Relaxed point defects in NbNa3Ca2O6 (Fddd)

Each is one defect in a periodic cell, named by the atoms that it adds and removes. Nearby atoms may have rearranged, and its site needn't be the most stable one. Unless it was free, the lattice is the bulk crystal's, which may come from another functional.

One Nb vacancy (Ca16Na24Nb7O48, net moment 1 μB), relaxed in r2SCAN:
95
Lattice="0 -4.7251 -9.7969 6.5727 -9.4501 0 0 -18.9003 0" pbc="T T T"
Na 5.587 -29.576 -9.188
O 5.644 -12.966 -9.058
Na 2.396 -24.874 -8.97
Na 5.742 -20.079 -9.029
Na 2.473 -15.337 -9.034
Ca 5.737 -24.802 -8.932
Ca 2.514 -20.065 -8.916
Ca 2.465 -10.648 -8.946
O 5.559 -27.155 -8.801
O 5.969 -22.484 -8.796
O 2.621 -17.79 -8.753
O 5.453 -17.71 -8.766
Ca 5.753 -15.254 -8.836
O 2.203 -12.964 -8.785
O 2.719 -8.351 -8.8
O 2.359 -22.388 -8.555
O 4.13 -10.313 -7.365
Na 0.804 -8.331 -7.356
O 0.791 -6.094 -7.358
Nb 4.122 -27.2 -7.345
O 4.128 -25.186 -7.348
Na 4.254 -22.44 -7.33
O 1.656 -21.92 -7.344
O 4.062 -19.754 -7.302
Nb 4.101 -17.71 -7.318
Na 0.809 -17.427 -7.315
O 4.047 -15.731 -7.323
O 0.811 -15.017 -7.323
Nb 0.836 -12.996 -7.335
Na 4.153 -12.973 -7.331
O 0.812 -10.98 -7.343
O 2.348 -22.334 -6.112
O 5.554 -27.259 -5.909
Ca 2.389 -24.817 -5.872
O 5.968 -22.41 -5.871
O 5.469 -17.785 -5.869
O 2.63 -17.691 -5.857
O 2.199 -13.031 -5.88
O 2.721 -8.265 -5.908
Ca 5.741 -20.089 -5.752
Ca 5.624 -29.642 -5.682
Ca 2.472 -15.339 -5.716
Na 5.768 -15.285 -5.711
Na 5.714 -24.802 -5.632
O 5.626 -12.96 -5.597
Na 2.45 -10.641 -5.648
Na 2.559 -20.034 -5.506
Na 0.796 -8.238 -4.169
Na 4.164 -22.45 -4.097
Na 0.802 -17.754 -4.122
Na 4.028 -13.006 -4.055
Ca 0.711 -3.544 -4.108
Ca 4.077 -17.716 -3.994
Ca 0.803 -13 -3.999
Ca 4.105 -8.252 -4.036
O 3.865 -24.816 -3.935
O 0.578 -20.132 -3.925
O 4.312 -20.05 -3.877
O 0.584 -10.67 -3.885
O 4.294 -10.57 -3.863
O 1.029 -5.844 -3.931
O 3.827 -15.424 -3.81
O 1.016 -15.338 -3.835
O 2.443 -22.76 -2.506
O 5.744 -18.063 -2.451
Na 5.729 -15.296 -2.453
O 2.436 -7.893 -2.481
Nb 2.436 -5.87 -2.497
O 5.751 -27.518 -2.445
Na 5.725 -24.859 -2.43
O 5.745 -22.083 -2.426
Na 2.429 -20.093 -2.423
Nb 5.749 -20.074 -2.436
O 2.438 -17.389 -2.356
Nb 2.42 -15.385 -2.399
O 2.419 -13.372 -2.389
O 5.74 -12.638 -2.408
Na 2.442 -10.602 -2.448
Nb 5.729 -10.63 -2.404
O 3.851 -24.733 -1.047
O 4.319 -20.099 -0.991
O 0.582 -20.032 -0.988
O 4.303 -10.68 -1.012
O 0.59 -10.577 -0.999
O 1.029 -5.921 -1.023
Ca 4.083 -22.428 -0.875
O 1.021 -15.414 -0.897
O 3.865 -15.333 -0.931
Ca 0.808 -8.242 -0.878
Ca 0.734 -17.727 -0.758
Na 4.169 -17.709 -0.773
Ca 4.078 -12.981 -0.833
Na 4.028 -8.28 -0.803
Na 0.804 -3.524 -0.75
Na 0.793 -13.006 -0.708
